Relaxed structures: P4/mmm CoPt(001) on Pm-3m LaMg(100)

9 cells of CoPt(001) on 4 of LaMg(100), with [010] along [010]; the film is strained by −1.1% and −1.1% in the plane and +1.2% along its normal. The learned potential PET-MAD placed the film on the substrate, for up to three pairs of terminations. DFT then relaxed up to 6 Å on each side of the interface, with the rest of the substrate held and the rest of the film rigid, and the same atoms of each slab alone.

The interface (36 Co, 12 La, 12 Mg and 36 Pt atoms), relaxed in r2SCAN+rVV10:
96
Lattice="7.9269 0 0 0 7.9269 0 0 0 38.4" pbc="T T F"
La 3.96 3.962 7.134
La 7.923 3.962 7.134
La 3.96 7.925 7.134
La 7.923 7.925 7.134
Mg 1.98 1.981 8.979
Mg 5.944 1.981 8.979
Mg 1.98 5.944 8.979
Mg 5.944 5.944 8.979
La 3.959 0.001 10.947
La 7.922 0.001 10.947
La 3.959 3.964 10.947
La 7.922 3.964 10.947
Mg 2.256 1.713 13.135
Mg 5.668 1.715 13.133
Mg 2.255 6.215 13.134
Mg 5.669 6.214 13.132
La 0 3.963 13.845
La 7.926 0.001 15.183
La 3.965 3.965 15.202
La 3.965 0.001 15.821
Mg 1.443 2.521 16.323
Mg 6.487 2.522 16.323
Mg 1.443 5.408 16.322
Mg 6.488 5.407 16.323
Pt 0.003 3.964 18.134
Pt 0.003 1.29 18.158
Pt 2.659 1.308 18.212
Pt 5.273 1.308 18.213
Pt 2.676 3.965 18.161
Pt 5.256 3.965 18.162
Pt 0.003 6.639 18.159
Pt 2.659 6.621 18.212
Pt 5.273 6.621 18.212
Co 1.321 0.001 20.019
Co 6.612 0.001 20.019
Co 3.966 2.646 20.02
Co 1.306 2.66 20.018
Co 6.627 2.659 20.018
Co 1.306 5.269 20.017
Co 3.966 5.283 20.02
Co 6.627 5.27 20.018
Co 3.966 0.001 20.059
Pt 0.003 1.322 21.892
Pt 2.643 1.324 21.899
Pt 5.289 1.324 21.899
Pt 0.003 3.964 21.908
Pt 2.646 3.964 21.893
Pt 5.287 3.964 21.892
Pt 0.003 6.607 21.892
Pt 2.643 6.605 21.899
Pt 5.289 6.605 21.899
Co 1.324 0.001 23.762
Co 3.966 0.001 23.762
Co 6.609 0.001 23.762
Co 1.324 2.643 23.762
Co 3.966 2.643 23.762
Co 6.609 2.643 23.762
Co 1.324 5.286 23.762
Co 3.966 5.286 23.762
Co 6.609 5.286 23.762
Pt 0.003 1.322 25.641
Pt 2.645 1.322 25.641
Pt 5.288 1.322 25.641
Pt 0.003 3.965 25.641
Pt 2.645 3.965 25.641
Pt 5.288 3.965 25.641
Pt 0.003 6.607 25.641
Pt 2.645 6.607 25.641
Pt 5.288 6.607 25.641
Co 1.324 0.001 27.519
Co 3.966 0.001 27.519
Co 6.609 0.001 27.519
Co 1.324 2.643 27.519
Co 3.966 2.643 27.519
Co 6.609 2.643 27.519
Co 1.324 5.286 27.519
Co 3.966 5.286 27.519
Co 6.609 5.286 27.519
Pt 0.003 1.322 29.397
Pt 2.645 1.322 29.397
Pt 5.288 1.322 29.397
Pt 0.003 3.965 29.397
Pt 2.645 3.965 29.397
Pt 5.288 3.965 29.397
Pt 0.003 6.607 29.397
Pt 2.645 6.607 29.397
Pt 5.288 6.607 29.397
Co 1.324 0.001 31.275
Co 3.966 0.001 31.275
Co 6.609 0.001 31.275
Co 1.324 2.643 31.275
Co 3.966 2.643 31.275
Co 6.609 2.643 31.275
Co 1.324 5.286 31.275
Co 3.966 5.286 31.275
Co 6.609 5.286 31.275

The strained slab of P4/mmm CoPt(001) alone (36 Co and 36 Pt atoms), relaxed in r2SCAN+rVV10:
72
Lattice="7.9269 0 0 0 7.9269 0 0 0 26.88" pbc="T T F"
Pt 0.003 1.322 6.913
Pt 2.646 1.322 6.913
Pt 5.288 1.322 6.913
Pt 0.003 3.964 6.913
Pt 2.646 3.964 6.913
Pt 5.288 3.964 6.913
Pt 0.003 6.606 6.913
Pt 2.646 6.606 6.913
Pt 5.288 6.606 6.913
Co 1.324 0 8.722
Co 3.967 0 8.722
Co 6.609 0 8.722
Co 1.324 2.643 8.722
Co 3.967 2.643 8.722
Co 6.609 2.643 8.722
Co 1.324 5.285 8.722
Co 3.967 5.285 8.722
Co 6.609 5.285 8.722
Pt 0.003 1.322 10.645
Pt 2.646 1.322 10.645
Pt 5.288 1.322 10.645
Pt 0.003 3.964 10.645
Pt 2.646 3.964 10.645
Pt 5.288 3.964 10.645
Pt 0.003 6.606 10.645
Pt 2.646 6.606 10.645
Pt 5.288 6.606 10.645
Co 1.324 0 12.501
Co 3.967 0 12.501
Co 6.609 0 12.501
Co 1.324 2.643 12.501
Co 3.967 2.643 12.501
Co 6.609 2.643 12.501
Co 1.324 5.285 12.501
Co 3.967 5.285 12.501
Co 6.609 5.285 12.501
Pt 0.003 1.322 14.379
Pt 2.646 1.322 14.379
Pt 5.288 1.322 14.379
Pt 0.003 3.964 14.379
Pt 2.646 3.964 14.379
Pt 5.288 3.964 14.379
Pt 0.003 6.606 14.379
Pt 2.646 6.606 14.379
Pt 5.288 6.606 14.379
Co 1.324 0 16.257
Co 3.967 0 16.257
Co 6.609 0 16.257
Co 1.324 2.643 16.257
Co 3.967 2.643 16.257
Co 6.609 2.643 16.257
Co 1.324 5.285 16.257
Co 3.967 5.285 16.257
Co 6.609 5.285 16.257
Pt 0.003 1.322 18.136
Pt 2.646 1.322 18.136
Pt 5.288 1.322 18.136
Pt 0.003 3.964 18.136
Pt 2.646 3.964 18.136
Pt 5.288 3.964 18.136
Pt 0.003 6.606 18.136
Pt 2.646 6.606 18.136
Pt 5.288 6.606 18.136
Co 1.324 0 20.014
Co 3.967 0 20.014
Co 6.609 0 20.014
Co 1.324 2.643 20.014
Co 3.967 2.643 20.014
Co 6.609 2.643 20.014
Co 1.324 5.285 20.014
Co 3.967 5.285 20.014
Co 6.609 5.285 20.014

The interface (36 Co, 12 La, 12 Mg and 36 Pt atoms), relaxed in r2SCAN+rVV10:
96
Lattice="7.9269 0 0 0 7.9269 0 0 0 40.32" pbc="T T F"
Mg 1.984 1.974 7.378
Mg 5.947 1.974 7.378
Mg 1.984 5.938 7.378
Mg 5.947 5.938 7.378
La 0 3.959 9.352
La 3.964 3.959 9.352
La 0 7.923 9.352
La 3.964 7.923 9.352
Mg 1.984 1.979 11.336
Mg 5.948 1.979 11.336
Mg 1.984 5.942 11.336
Mg 5.948 5.942 11.336
La 0.019 3.989 13.434
La 3.942 3.987 13.446
La 0.048 7.881 13.382
La 3.914 7.884 13.394
Mg 1.957 1.92 15.334
Mg 5.961 1.868 15.275
Mg 5.955 6.043 15.351
Mg 1.959 5.984 15.642
La 3.965 3.948 17.493
La 7.913 3.953 17.521
La 0.031 7.917 17.716
La 3.899 7.921 17.658
Pt 1.995 5.757 18.651
Pt 2.03 2.994 19.757
Pt 4.678 2.835 19.934
Pt 4.597 5.515 19.882
Pt 7.363 5.507 19.928
Pt 7.318 2.816 19.967
Pt 2.043 0.245 20.05
Pt 4.709 0.213 20.197
Pt 7.319 0.204 20.305
Co 0.757 4.187 21.729
Co 3.313 4.196 21.719
Co 0.815 1.672 21.807
Co 3.305 1.654 21.799
Co 5.98 4.193 21.773
Co 5.963 6.65 21.83
Co 0.836 6.667 21.76
Co 3.297 6.71 21.77
Co 5.97 1.669 21.865
Pt 4.677 0.21 23.641
Pt 7.33 0.208 23.62
Pt 2.04 0.213 23.658
Pt 2.04 2.869 23.716
Pt 4.67 2.866 23.7
Pt 7.329 2.863 23.687
Pt 2.039 5.49 23.699
Pt 4.67 5.491 23.705
Pt 7.329 5.492 23.687
Co 0.716 1.536 25.544
Co 3.359 1.536 25.544
Co 6.001 1.536 25.544
Co 0.716 4.178 25.544
Co 3.359 4.178 25.544
Co 6.001 4.178 25.544
Co 0.716 6.82 25.544
Co 3.359 6.82 25.544
Co 6.001 6.82 25.544
Pt 2.038 0.215 27.422
Pt 4.68 0.215 27.422
Pt 7.322 0.215 27.422
Pt 2.038 2.857 27.422
Pt 4.68 2.857 27.422
Pt 7.322 2.857 27.422
Pt 2.038 5.499 27.422
Pt 4.68 5.499 27.422
Pt 7.322 5.499 27.422
Co 0.716 1.536 29.3
Co 3.359 1.536 29.3
Co 6.001 1.536 29.3
Co 0.716 4.178 29.3
Co 3.359 4.178 29.3
Co 6.001 4.178 29.3
Co 0.716 6.82 29.3
Co 3.359 6.82 29.3
Co 6.001 6.82 29.3
Pt 2.038 0.215 31.179
Pt 4.68 0.215 31.179
Pt 7.322 0.215 31.179
Pt 2.038 2.857 31.179
Pt 4.68 2.857 31.179
Pt 7.322 2.857 31.179
Pt 2.038 5.499 31.179
Pt 4.68 5.499 31.179
Pt 7.322 5.499 31.179
Co 0.716 1.536 33.057
Co 3.359 1.536 33.057
Co 6.001 1.536 33.057
Co 0.716 4.178 33.057
Co 3.359 4.178 33.057
Co 6.001 4.178 33.057
Co 0.716 6.82 33.057
Co 3.359 6.82 33.057
Co 6.001 6.82 33.057

The interface (36 Co, 12 La, 12 Mg and 36 Pt atoms), relaxed in r2SCAN+rVV10:
96
Lattice="7.9269 0 0 0 7.9269 0 0 0 38.4" pbc="T T F"
La 3.96 3.962 7.221
La 7.923 3.962 7.221
La 3.96 7.925 7.221
La 7.923 7.925 7.221
Mg 1.98 1.981 9.065
Mg 5.944 1.981 9.065
Mg 1.98 5.944 9.065
Mg 5.944 5.944 9.065
La 3.959 0.001 11.033
La 7.922 0.001 11.033
La 3.959 3.964 11.033
La 7.922 3.964 11.033
Mg 2.2 2.205 13.123
Mg 5.72 2.204 13.122
Mg 2.201 5.723 13.124
Mg 5.72 5.723 13.123
La 7.924 0 14.002
La 3.962 0.001 15.149
La 7.924 3.964 15.15
La 3.961 3.964 15.654
Mg 1.472 1.474 16.388
Mg 6.452 1.474 16.389
Mg 1.472 6.454 16.388
Mg 6.451 6.454 16.388
Co -0.001 0 18.086
Co 2.757 0 18.139
Co 5.168 0 18.139
Co -0.001 2.758 18.139
Co 7.926 5.17 18.139
Co 2.724 2.725 18.172
Co 5.201 2.726 18.173
Co 2.724 5.203 18.172
Co 5.202 5.203 18.173
Pt 1.322 1.323 19.915
Pt 6.604 1.323 19.915
Pt 1.322 6.605 19.915
Pt 6.604 6.605 19.915
Pt 3.963 1.321 20.041
Pt 1.32 3.964 20.04
Pt 6.606 3.964 20.041
Pt 3.963 6.607 20.041
Pt 3.963 3.964 20.099
Co -0.001 0.001 21.818
Co 2.609 0.001 21.866
Co 5.317 0.001 21.866
Co -0.001 2.61 21.866
Co 2.621 2.623 21.877
Co 5.304 2.623 21.877
Co 0 5.318 21.866
Co 2.621 5.306 21.877
Co 5.304 5.306 21.877
Pt 1.321 1.322 23.738
Pt 3.963 1.322 23.738
Pt 6.605 1.322 23.738
Pt 1.321 3.964 23.738
Pt 3.963 3.964 23.738
Pt 6.605 3.964 23.738
Pt 1.321 6.606 23.738
Pt 3.963 6.606 23.738
Pt 6.605 6.606 23.738
Co 0 0.001 25.617
Co 2.642 0.001 25.617
Co 5.284 0.001 25.617
Co 0 2.643 25.617
Co 2.642 2.643 25.617
Co 5.284 2.643 25.617
Co 0 5.285 25.617
Co 2.642 5.285 25.617
Co 5.284 5.285 25.617
Pt 1.321 1.322 27.495
Pt 3.963 1.322 27.495
Pt 6.605 1.322 27.495
Pt 1.321 3.964 27.495
Pt 3.963 3.964 27.495
Pt 6.605 3.964 27.495
Pt 1.321 6.606 27.495
Pt 3.963 6.606 27.495
Pt 6.605 6.606 27.495
Co 0 0.001 29.373
Co 2.642 0.001 29.373
Co 5.284 0.001 29.373
Co 0 2.643 29.373
Co 2.642 2.643 29.373
Co 5.284 2.643 29.373
Co 0 5.285 29.373
Co 2.642 5.285 29.373
Co 5.284 5.285 29.373
Pt 1.321 1.322 31.251
Pt 3.963 1.322 31.251
Pt 6.605 1.322 31.251
Pt 1.321 3.964 31.251
Pt 3.963 3.964 31.251
Pt 6.605 3.964 31.251
Pt 1.321 6.606 31.251
Pt 3.963 6.606 31.251
Pt 6.605 6.606 31.251

The strained slab of P4/mmm CoPt(001) alone (36 Co and 36 Pt atoms), relaxed in r2SCAN+rVV10:
72
Lattice="7.9269 0 0 0 7.9269 0 0 0 26.88" pbc="T T F"
Co 0 0.001 6.916
Co 2.642 0.001 6.916
Co 5.284 0.001 6.916
Co 0 2.643 6.916
Co 2.642 2.643 6.916
Co 5.284 2.643 6.916
Co 0 5.285 6.916
Co 2.642 5.285 6.916
Co 5.284 5.285 6.916
Pt 1.321 1.322 8.752
Pt 3.963 1.322 8.752
Pt 6.605 1.322 8.752
Pt 1.321 3.964 8.752
Pt 3.963 3.964 8.752
Pt 6.605 3.964 8.752
Pt 1.321 6.606 8.752
Pt 3.963 6.606 8.752
Pt 6.605 6.606 8.752
Co 0 0.001 10.621
Co 2.642 0.001 10.621
Co 5.284 0.001 10.621
Co 0 2.643 10.621
Co 2.642 2.643 10.621
Co 5.284 2.643 10.621
Co 0 5.285 10.621
Co 2.642 5.285 10.621
Co 5.284 5.285 10.621
Pt 1.321 1.322 12.501
Pt 3.963 1.322 12.501
Pt 6.605 1.322 12.501
Pt 1.321 3.964 12.501
Pt 3.963 3.964 12.501
Pt 6.605 3.964 12.501
Pt 1.321 6.606 12.501
Pt 3.963 6.606 12.501
Pt 6.605 6.606 12.501
Co 0 0.001 14.379
Co 2.642 0.001 14.379
Co 5.284 0.001 14.379
Co 0 2.643 14.379
Co 2.642 2.643 14.379
Co 5.284 2.643 14.379
Co 0 5.285 14.379
Co 2.642 5.285 14.379
Co 5.284 5.285 14.379
Pt 1.321 1.322 16.257
Pt 3.963 1.322 16.257
Pt 6.605 1.322 16.257
Pt 1.321 3.964 16.257
Pt 3.963 3.964 16.257
Pt 6.605 3.964 16.257
Pt 1.321 6.606 16.257
Pt 3.963 6.606 16.257
Pt 6.605 6.606 16.257
Co 0 0.001 18.136
Co 2.642 0.001 18.136
Co 5.284 0.001 18.136
Co 0 2.643 18.136
Co 2.642 2.643 18.136
Co 5.284 2.643 18.136
Co 0 5.285 18.136
Co 2.642 5.285 18.136
Co 5.284 5.285 18.136
Pt 1.321 1.322 20.014
Pt 3.963 1.322 20.014
Pt 6.605 1.322 20.014
Pt 1.321 3.964 20.014
Pt 3.963 3.964 20.014
Pt 6.605 3.964 20.014
Pt 1.321 6.606 20.014
Pt 3.963 6.606 20.014
Pt 6.605 6.606 20.014
